Relaxed point defects in GeSi7C8 (P3m1)

Each is one defect in a periodic cell, named by the atoms that it adds and removes. Nearby atoms may have rearranged, and its site needn't be the most stable one. Unless it was free, the lattice is the bulk crystal's, which may come from another functional.

One Si vacancy (C48Ge6Si41), relaxed in r2SCAN:
95
Lattice="0 0 -10.1622 0 -10.7149 0 -9.2793 5.3574 0" pbc="T T T"
Ge -6.185 -3.573 -10.157
Ge 0 -3.573 -10.155
Ge -3.094 1.784 -10.157
C 0 -9.128 -8.34
C -4.653 -6.254 -8.264
C -1.722 -6.157 -8.327
C -3.095 -3.564 -8.264
C -4.627 -0.897 -8.264
C -1.553 -0.9 -8.265
C -7.557 -0.8 -8.327
C -6.185 1.793 -8.264
C -7.727 4.457 -8.265
C -6.178 -3.576 -8.182
C 0 -3.567 -8.179
C -3.101 1.782 -8.182
Si -3.107 -7.146 -7.608
Si -7.727 -4.469 -7.612
Si -4.623 -4.476 -7.621
Si -1.549 -4.459 -7.607
Si -6.173 -1.788 -7.608
Si -3.091 -1.786 -7.626
Si 0 -1.767 -7.622
Si -7.73 0.898 -7.607
Si -4.657 0.882 -7.621
Si -1.553 0.888 -7.612
Si -6.188 3.571 -7.626
C -6.187 -7.142 -5.719
C -3.1 -7.093 -5.726
C -7.772 -4.491 -5.729
C -4.593 -4.49 -5.731
C -1.593 -4.481 -5.725
C -3.093 -1.784 -5.719
C -6.179 -1.735 -5.726
C 0 -1.731 -5.731
C -7.687 0.876 -5.725
C -4.686 0.867 -5.731
C -1.507 0.866 -5.729
C 0 -7.133 -5.51
Si 0 -8.947 -5.092
Si -4.642 -6.247 -5.085
Si -1.567 -6.236 -5.088
Ge -6.183 -3.571 -5.072
Si -3.096 -3.57 -5.085
Ge 0 -3.568 -5.07
Si -7.712 -0.879 -5.088
Si -4.638 -0.89 -5.085
Si -1.545 -0.893 -5.087
Si -6.183 1.788 -5.085
Ge -3.096 1.786 -5.072
Si -7.735 4.464 -5.087
C 0 -8.934 -3.175
C -4.644 -6.25 -3.184
C -1.554 -6.245 -3.172
C -3.095 -3.567 -3.184
C -7.725 -0.888 -3.172
C -4.635 -0.892 -3.184
C -1.549 -0.896 -3.186
C -6.184 1.79 -3.184
C -7.731 4.461 -3.186
C -6.183 -3.572 -3.103
C 0 -3.569 -3.1
C -3.096 1.785 -3.103
Si 0 -7.141 -2.555
Si -3.1 -7.132 -2.541
Si -7.738 -4.475 -2.544
Si -4.627 -4.471 -2.538
Si -1.559 -4.464 -2.54
Si -6.179 -1.775 -2.541
Si -3.093 -1.785 -2.547
Si 0 -1.771 -2.539
Si -7.72 0.893 -2.54
Si -4.652 0.886 -2.538
Si -1.541 0.883 -2.544
Si -6.186 3.572 -2.547
C -3.099 -7.097 -0.658
C -7.77 -4.494 -0.661
C -1.59 -4.486 -0.656
C -6.18 -1.74 -0.658
C -7.689 0.871 -0.656
C -1.509 0.864 -0.661
C 0 -7.144 -0.624
C -4.592 -4.493 -0.648
C -3.093 -1.787 -0.64
C 0 -1.733 -0.648
C -4.687 0.864 -0.648
C -6.187 3.57 -0.64
Si 0 -8.941 -0.023
Si -4.637 -6.252 -0.006
Si -1.556 -6.25 -0.017
Si -7.734 -6.248 -0.007
Si -3.091 -3.575 -0.006
Si -7.724 -0.893 -0.017
Si -4.642 -0.895 -0.006
Si -1.545 -0.891 -0.007
Si -6.189 1.782 -0.006
